Relaxed structures from a DFT study of Ni on Ru's site at the coherent twin boundary on (10-11) in Ru (P63/mmc)

They can include metastable forms and reference structures, such as a clean host or a free molecule. Learned potentials proposed many of the starting structures, and made any amorphous part.

A guest at one site (NiRu251), relaxed in r2SCAN:
252
Lattice="0 -9.7272 0 9.465 4.8636 0 0 0 37.0777" pbc="T T T"
Ru 2.704 -4.648 0.823
Ru 5.411 -4.647 0.803
Ru 8.113 -4.646 0.806
Ru 1.369 0.216 0.796
Ru 4.04 0.216 0.796
Ru 6.761 0.217 0.806
Ru 9.463 0.217 0.803
Ru 0.012 -7.267 1.146
Ni 2.704 -7.266 1.142
Ru 1.357 -2.402 1.142
Ru 4.051 -2.402 1.142
Ru 6.778 -2.403 1.144
Ru 5.397 2.46 1.146
Ru 8.096 2.461 1.144
Ru 1.37 -5.766 2.843
Ru 4.039 -5.766 2.843
Ru 5.413 -0.913 2.844
Ru 9.461 3.95 2.844
Ru 6.759 -5.775 2.852
Ru 2.704 -0.905 2.853
Ru 8.114 -0.911 2.852
Ru 1.359 -8.387 3.19
Ru 0 -3.533 3.198
Ru 2.704 -3.528 3.196
Ru 5.409 -3.533 3.198
Ru 8.111 -3.532 3.197
Ru 4.05 1.34 3.19
Ru 6.763 1.332 3.197
Ru 2.704 -6.906 4.915
Ru 5.411 -6.908 4.915
Ru 1.353 -2.044 4.917
Ru 4.055 -2.044 4.917
Ru 6.755 -2.042 4.916
Ru 9.463 -2.044 4.915
Ru 8.119 2.822 4.916
Ru 0.011 -9.515 5.226
Ru 1.348 -4.662 5.233
Ru 4.06 -4.662 5.233
Ru 6.762 -4.662 5.235
Ru 2.704 0.199 5.236
Ru 5.397 0.212 5.226
Ru 8.111 0.202 5.235
Ru 1.353 -8.031 6.938
Ru 0 -3.172 6.935
Ru 2.704 -3.177 6.933
Ru 5.409 -3.172 6.935
Ru 8.116 -3.171 6.932
Ru 4.056 1.696 6.938
Ru 6.757 1.693 6.932
Ru 2.704 -5.757 7.321
Ru 0 -5.75 7.324
Ru 5.409 -5.75 7.324
Ru 1.352 -0.882 7.326
Ru 4.057 -0.882 7.326
Ru 6.762 -0.885 7.328
Ru 8.111 3.978 7.328
Ru 0 -9.183 9.211
Ru 1.352 -6.943 9.214
Ru 4.057 -6.943 9.214
Ru 1.352 -4.319 9.215
Ru 4.057 -4.319 9.215
Ru 6.76 -4.32 9.213
Ru 0 -2.079 9.212
Ru 2.704 -2.08 9.211
Ru 5.408 -2.079 9.212
Ru 8.113 -2.08 9.212
Ru 2.704 0.543 9.211
Ru 5.408 0.544 9.211
Ru 8.114 0.543 9.213
Ru 6.761 2.783 9.212
Ru -0.001 -5.749 11.1
Ru 2.704 -5.749 11.1
Ru 5.409 -5.749 11.1
Ru 1.352 -0.886 11.1
Ru 4.056 -0.886 11.1
Ru 6.76 -0.886 11.1
Ru 8.113 3.977 11.1
Ru 1.352 -8.034 11.491
Ru 0 -3.171 11.49
Ru 2.704 -3.171 11.49
Ru 5.408 -3.171 11.49
Ru 8.113 -3.171 11.49
Ru 4.057 1.693 11.491
Ru 6.761 1.692 11.49
Ru 0 -9.524 13.19
Ru 1.352 -4.661 13.191
Ru 4.056 -4.661 13.191
Ru 6.76 -4.662 13.191
Ru 2.704 0.203 13.19
Ru 5.409 0.203 13.19
Ru 8.113 0.202 13.191
Ru 0 -6.908 13.511
Ru 2.704 -6.908 13.511
Ru 5.409 -6.908 13.511
Ru 1.352 -2.044 13.511
Ru 4.057 -2.044 13.511
Ru 6.761 -2.044 13.511
Ru 8.113 2.819 13.511
Ru 1.352 -8.393 15.233
Ru 0 -3.53 15.233
Ru 2.704 -3.53 15.233
Ru 5.408 -3.53 15.233
Ru 8.113 -3.53 15.233
Ru 4.057 1.334 15.233
Ru 6.761 1.334 15.233
Ru 1.352 -5.772 15.58
Ru 4.056 -5.772 15.58
Ru 6.761 -5.772 15.58
Ru 0 -0.908 15.579
Ru 2.704 -0.908 15.579
Ru 5.408 -0.908 15.579
Ru 8.113 -0.908 15.58
Ru 0 -7.266 17.287
Ru 2.704 -7.266 17.287
Ru 1.352 -2.403 17.287
Ru 4.057 -2.403 17.287
Ru 6.761 -2.403 17.287
Ru 5.409 2.461 17.287
Ru 8.113 2.461 17.287
Ru 0 -4.648 17.628
Ru 2.704 -4.647 17.628
Ru 5.409 -4.648 17.628
Ru 8.113 -4.648 17.628
Ru 1.352 0.216 17.629
Ru 4.056 0.216 17.629
Ru 6.761 0.216 17.628
Ru 1.352 -6.138 19.343
Ru 4.056 -6.138 19.343
Ru 6.761 -6.138 19.343
Ru 0 -1.274 19.343
Ru 2.704 -1.274 19.343
Ru 5.408 -1.274 19.343
Ru 8.113 -1.274 19.343
Ru 0 -8.382 19.684
Ru 1.352 -3.518 19.684
Ru 4.056 -3.518 19.684
Ru 6.761 -3.519 19.684
Ru 2.704 1.345 19.684
Ru 5.409 1.345 19.684
Ru 8.113 1.345 19.684
Ru 0 -5.013 21.392
Ru 2.704 -5.013 21.392
Ru 5.409 -5.013 21.392
Ru 8.113 -5.013 21.392
Ru 1.352 -0.15 21.392
Ru 4.056 -0.15 21.392
Ru 6.761 -0.15 21.392
Ru 1.352 -7.255 21.739
Ru 4.056 -7.255 21.739
Ru 0 -2.392 21.738
Ru 2.704 -2.392 21.739
Ru 5.409 -2.392 21.738
Ru 8.113 -2.392 21.739
Ru 6.761 2.472 21.739
Ru 0 -8.741 23.46
Ru 1.352 -3.877 23.46
Ru 4.056 -3.877 23.46
Ru 6.761 -3.878 23.46
Ru 2.704 0.986 23.46
Ru 5.408 0.986 23.46
Ru 8.113 0.986 23.46
Ru 0 -6.124 23.781
Ru 2.704 -6.124 23.781
Ru 5.409 -6.124 23.781
Ru 1.352 -1.26 23.781
Ru 4.056 -1.26 23.781
Ru 6.761 -1.26 23.781
Ru 8.113 3.603 23.781
Ru 1.353 -7.614 25.481
Ru 4.056 -7.614 25.481
Ru 0 -2.75 25.48
Ru 2.704 -2.751 25.481
Ru 5.409 -2.75 25.48
Ru 8.113 -2.751 25.481
Ru 6.76 2.113 25.481
Ru 1.352 -5.035 25.871
Ru 4.057 -5.035 25.871
Ru 6.761 -5.036 25.871
Ru 0 -0.173 25.872
Ru 2.704 -0.172 25.871
Ru 5.408 -0.173 25.872
Ru 8.113 -0.172 25.871
Ru 1.352 -8.706 27.758
Ru 0 -6.465 27.758
Ru 2.704 -6.465 27.76
Ru 5.408 -6.465 27.758
Ru 0 -3.842 27.759
Ru 2.704 -3.841 27.759
Ru 5.408 -3.842 27.759
Ru 8.113 -3.841 27.759
Ru 1.352 -1.602 27.758
Ru 4.056 -1.602 27.758
Ru 6.761 -1.601 27.759
Ru 4.057 1.022 27.758
Ru 6.761 1.022 27.759
Ru 8.113 3.262 27.759
Ru 1.351 -5.036 29.646
Ru 4.058 -5.036 29.646
Ru 6.76 -5.036 29.645
Ru 0 -0.172 29.646
Ru 2.704 -0.173 29.646
Ru 5.408 -0.172 29.646
Ru 8.113 -0.173 29.645
Ru 1.351 -7.614 30.035
Ru 4.057 -7.614 30.035
Ru 0 -2.752 30.038
Ru 2.704 -2.751 30.038
Ru 5.408 -2.752 30.038
Ru 8.112 -2.751 30.038
Ru 6.762 2.113 30.038
Ru 0 -6.124 31.741
Ru 2.704 -6.125 31.732
Ru 5.409 -6.124 31.741
Ru 1.352 -1.261 31.737
Ru 4.057 -1.261 31.737
Ru 6.76 -1.26 31.737
Ru 8.114 3.603 31.737
Ru 0 -8.742 32.059
Ru 1.354 -3.881 32.056
Ru 4.055 -3.881 32.056
Ru 6.761 -3.877 32.056
Ru 2.704 0.991 32.059
Ru 5.409 0.985 32.059
Ru 8.113 0.987 32.056
Ru 1.354 -7.257 33.776
Ru 4.054 -7.257 33.776
Ru 0.001 -2.39 33.783
Ru 2.704 -2.39 33.774
Ru 5.408 -2.39 33.783
Ru 8.112 -2.393 33.777
Ru 6.762 2.47 33.777
Ru 0.009 -5.023 34.137
Ru 2.704 -5.008 34.124
Ru 5.4 -5.023 34.137
Ru 8.112 -5.011 34.124
Ru 1.354 -0.147 34.124
Ru 4.054 -0.147 34.124
Ru 6.762 -0.148 34.124
Ru 0 -8.38 35.832
Ru 1.354 -3.519 35.829
Ru 4.055 -3.519 35.829
Ru 6.761 -3.517 35.83
Ru 2.704 1.336 35.846
Ru 5.408 1.347 35.832
Ru 8.113 1.346 35.83
Ru 1.359 -6.143 36.176
Ru 4.05 -6.143 36.176
Ru 6.763 -6.136 36.17
Ru 0.002 -1.275 36.176
Ru 2.704 -1.273 36.17
Ru 5.407 -1.275 36.176
Ru 8.11 -1.272 36.17

A guest at one site (NiRu251), relaxed in r2SCAN:
252
Lattice="0 -9.7272 0 9.465 4.8636 0 0 0 37.0777" pbc="T T T"
Ru 0.005 -4.649 0.806
Ru 2.7 -4.649 0.806
Ru 5.426 -4.648 0.805
Ru 8.125 -4.647 0.803
Ni 1.352 0.215 0.804
Ru 4.044 0.216 0.803
Ru 6.744 0.216 0.805
Ru 1.352 -2.402 1.125
Ru 4.059 -2.404 1.148
Ru 6.761 -2.404 1.143
Ru 5.408 2.46 1.143
Ru 8.111 2.46 1.148
Ru 0.017 -7.267 1.154
Ru 2.687 -7.267 1.154
Ru 4.055 -5.771 2.844
Ru 0.008 -0.902 2.844
Ru 2.697 -0.902 2.844
Ru 8.114 -0.908 2.844
Ru 1.352 -5.772 2.851
Ru 6.758 -5.774 2.851
Ru 5.411 -0.91 2.851
Ru 1.352 -8.382 3.182
Ru 0.002 -3.529 3.197
Ru 2.702 -3.529 3.197
Ru 5.409 -3.531 3.197
Ru 8.114 -3.532 3.195
Ru 4.056 1.331 3.195
Ru 6.761 1.333 3.197
Ru 0.002 -6.91 4.916
Ru 2.702 -6.91 4.916
Ru 5.409 -6.91 4.916
Ru 1.352 -2.049 4.916
Ru 4.047 -2.033 4.903
Ru 6.76 -2.046 4.916
Ru 8.122 2.83 4.903
Ru 0.003 -9.523 5.237
Ru 1.352 -4.662 5.24
Ru 4.056 -4.662 5.231
Ru 6.759 -4.66 5.237
Ru 2.702 0.204 5.237
Ru 5.41 0.204 5.237
Ru 8.113 0.201 5.231
Ru 1.352 -8.04 6.934
Ru 0.001 -3.167 6.936
Ru 2.703 -3.167 6.936
Ru 5.408 -3.172 6.937
Ru 8.113 -3.17 6.933
Ru 4.056 1.694 6.933
Ru 6.761 1.691 6.937
Ru 5.408 -5.75 7.325
Ru 0 -5.748 7.326
Ru 2.704 -5.748 7.326
Ru 1.352 -0.885 7.332
Ru 4.056 -0.886 7.321
Ru 6.761 -0.887 7.325
Ru 8.113 3.977 7.321
Ru 0.001 -9.183 9.215
Ru 1.352 -6.942 9.212
Ru 4.056 -6.943 9.213
Ru 1.352 -4.319 9.211
Ru 4.057 -4.319 9.211
Ru 6.759 -4.319 9.212
Ru 2.706 -2.079 9.213
Ru 5.408 -2.078 9.213
Ru 8.113 -2.08 9.213
Ru 2.704 0.544 9.215
Ru 5.41 0.545 9.212
Ru 8.113 0.544 9.211
Ru 6.761 2.785 9.213
Ru 9.463 2.784 9.213
Ru 0 -5.75 11.101
Ru 2.704 -5.75 11.101
Ru 5.409 -5.749 11.1
Ru 1.352 -0.885 11.099
Ru 4.057 -0.885 11.1
Ru 6.76 -0.885 11.1
Ru 8.112 3.979 11.1
Ru 1.352 -8.034 11.49
Ru 0 -3.171 11.491
Ru 2.704 -3.171 11.491
Ru 5.408 -3.171 11.49
Ru 8.112 -3.17 11.491
Ru 4.057 1.694 11.491
Ru 6.761 1.693 11.49
Ru 0 -9.524 13.191
Ru 1.352 -4.661 13.191
Ru 4.057 -4.66 13.19
Ru 6.76 -4.661 13.191
Ru 2.704 0.203 13.191
Ru 5.409 0.203 13.191
Ru 8.113 0.203 13.19
Ru 0 -6.907 13.511
Ru 2.704 -6.907 13.511
Ru 5.409 -6.907 13.511
Ru 1.352 -2.044 13.511
Ru 4.056 -2.043 13.511
Ru 6.761 -2.044 13.511
Ru 8.113 2.82 13.511
Ru 1.352 -8.393 15.233
Ru 0 -3.53 15.233
Ru 2.704 -3.53 15.233
Ru 5.409 -3.529 15.233
Ru 8.113 -3.529 15.233
Ru 4.056 1.334 15.233
Ru 6.76 1.334 15.233
Ru 1.352 -5.771 15.58
Ru 4.056 -5.771 15.579
Ru 6.761 -5.772 15.58
Ru 0 -0.908 15.58
Ru 2.704 -0.908 15.58
Ru 5.408 -0.908 15.58
Ru 8.113 -0.908 15.579
Ru 0 -7.266 17.288
Ru 2.704 -7.266 17.288
Ru 1.352 -2.403 17.287
Ru 4.056 -2.403 17.287
Ru 6.761 -2.403 17.287
Ru 5.409 2.461 17.287
Ru 8.113 2.461 17.287
Ru 0 -4.647 17.628
Ru 2.704 -4.647 17.628
Ru 5.408 -4.647 17.628
Ru 8.113 -4.647 17.629
Ru 1.352 0.216 17.629
Ru 4.056 0.216 17.629
Ru 6.761 0.216 17.628
Ru 1.352 -6.137 19.343
Ru 4.056 -6.137 19.343
Ru 6.761 -6.137 19.343
Ru 0 -1.274 19.343
Ru 2.704 -1.274 19.343
Ru 5.409 -1.274 19.343
Ru 8.113 -1.274 19.343
Ru 0 -8.382 19.684
Ru 1.352 -3.518 19.684
Ru 4.056 -3.518 19.684
Ru 6.761 -3.518 19.684
Ru 2.704 1.345 19.684
Ru 5.409 1.345 19.684
Ru 8.113 1.345 19.684
Ru 0 -5.013 21.392
Ru 2.704 -5.013 21.392
Ru 5.409 -5.013 21.392
Ru 8.113 -5.013 21.392
Ru 1.352 -0.15 21.392
Ru 4.056 -0.15 21.392
Ru 6.761 -0.15 21.392
Ru 1.352 -7.255 21.739
Ru 4.056 -7.255 21.739
Ru 0 -2.392 21.738
Ru 2.704 -2.392 21.738
Ru 5.409 -2.392 21.739
Ru 8.113 -2.392 21.739
Ru 6.761 2.472 21.739
Ru 0 -8.741 23.46
Ru 1.352 -3.878 23.46
Ru 4.056 -3.878 23.46
Ru 6.761 -3.878 23.46
Ru 2.704 0.986 23.46
Ru 5.408 0.986 23.46
Ru 8.113 0.986 23.46
Ru 0 -6.124 23.78
Ru 2.704 -6.124 23.78
Ru 5.408 -6.124 23.781
Ru 1.352 -1.261 23.781
Ru 4.056 -1.261 23.781
Ru 6.761 -1.26 23.781
Ru 8.113 3.603 23.781
Ru 1.352 -7.614 25.481
Ru 4.056 -7.615 25.481
Ru 0 -2.751 25.481
Ru 2.704 -2.751 25.481
Ru 5.409 -2.75 25.481
Ru 8.113 -2.751 25.481
Ru 6.761 2.113 25.481
Ru 1.352 -5.035 25.872
Ru 4.056 -5.036 25.872
Ru 6.761 -5.036 25.871
Ru 0 -0.173 25.871
Ru 2.704 -0.173 25.871
Ru 5.409 -0.172 25.871
Ru 8.113 -0.173 25.872
Ru 1.352 -8.705 27.759
Ru 0 -6.465 27.76
Ru 2.704 -6.465 27.76
Ru 5.408 -6.465 27.759
Ru 0 -3.842 27.759
Ru 2.704 -3.842 27.759
Ru 5.409 -3.842 27.759
Ru 8.113 -3.842 27.759
Ru 1.352 -1.601 27.758
Ru 4.057 -1.602 27.758
Ru 6.761 -1.602 27.759
Ru 4.057 1.021 27.759
Ru 6.76 1.022 27.759
Ru 8.112 3.261 27.758
Ru 1.352 -5.035 29.648
Ru 4.056 -5.037 29.647
Ru 6.759 -5.036 29.647
Ru 0.001 -0.173 29.645
Ru 2.704 -0.173 29.645
Ru 5.41 -0.172 29.647
Ru 8.113 -0.173 29.647
Ru 1.352 -7.614 30.036
Ru 4.057 -7.614 30.037
Ru 0.001 -2.751 30.037
Ru 2.704 -2.751 30.037
Ru 5.408 -2.751 30.037
Ru 8.113 -2.75 30.037
Ru 6.761 2.112 30.037
Ru 2.705 -6.128 31.736
Ru 5.409 -6.123 31.735
Ru 1.352 -1.255 31.74
Ru 4.056 -1.261 31.738
Ru 6.76 -1.26 31.735
Ru 9.464 -1.264 31.736
Ru 8.113 3.602 31.738
Ru 0 -8.745 32.054
Ru 1.352 -3.872 32.06
Ru 4.056 -3.877 32.057
Ru 6.764 -3.878 32.06
Ru 2.705 0.982 32.054
Ru 5.405 0.986 32.06
Ru 8.113 0.986 32.057
Ru 1.352 -7.251 33.777
Ru 4.045 -7.265 33.788
Ru 2.708 -2.391 33.78
Ru 5.409 -2.39 33.779
Ru 8.124 -2.401 33.788
Ru 6.76 2.474 33.779
Ru 9.461 2.472 33.78
Ru 0 -5.014 34.124
Ru 2.704 -5.014 34.124
Ru 5.403 -5.016 34.124
Ru 8.111 -5.013 34.125
Ru 1.352 -0.152 34.125
Ru 6.766 -0.152 34.124
Ru 4.058 -0.149 34.125
Ru 0.005 -8.39 35.837
Ru 1.352 -3.52 35.83
Ru 4.056 -3.516 35.828
Ru 6.76 -3.517 35.829
Ru 2.699 1.338 35.837
Ru 5.409 1.346 35.829
Ru 8.113 1.348 35.828
Ru 1.352 -6.142 36.167
Ru 4.061 -6.133 36.176
Ru 6.762 -6.135 36.168
Ru 0.017 -1.281 36.178
Ru 2.687 -1.281 36.178
Ru 5.408 -1.272 36.168
Ru 8.109 -1.269 36.176
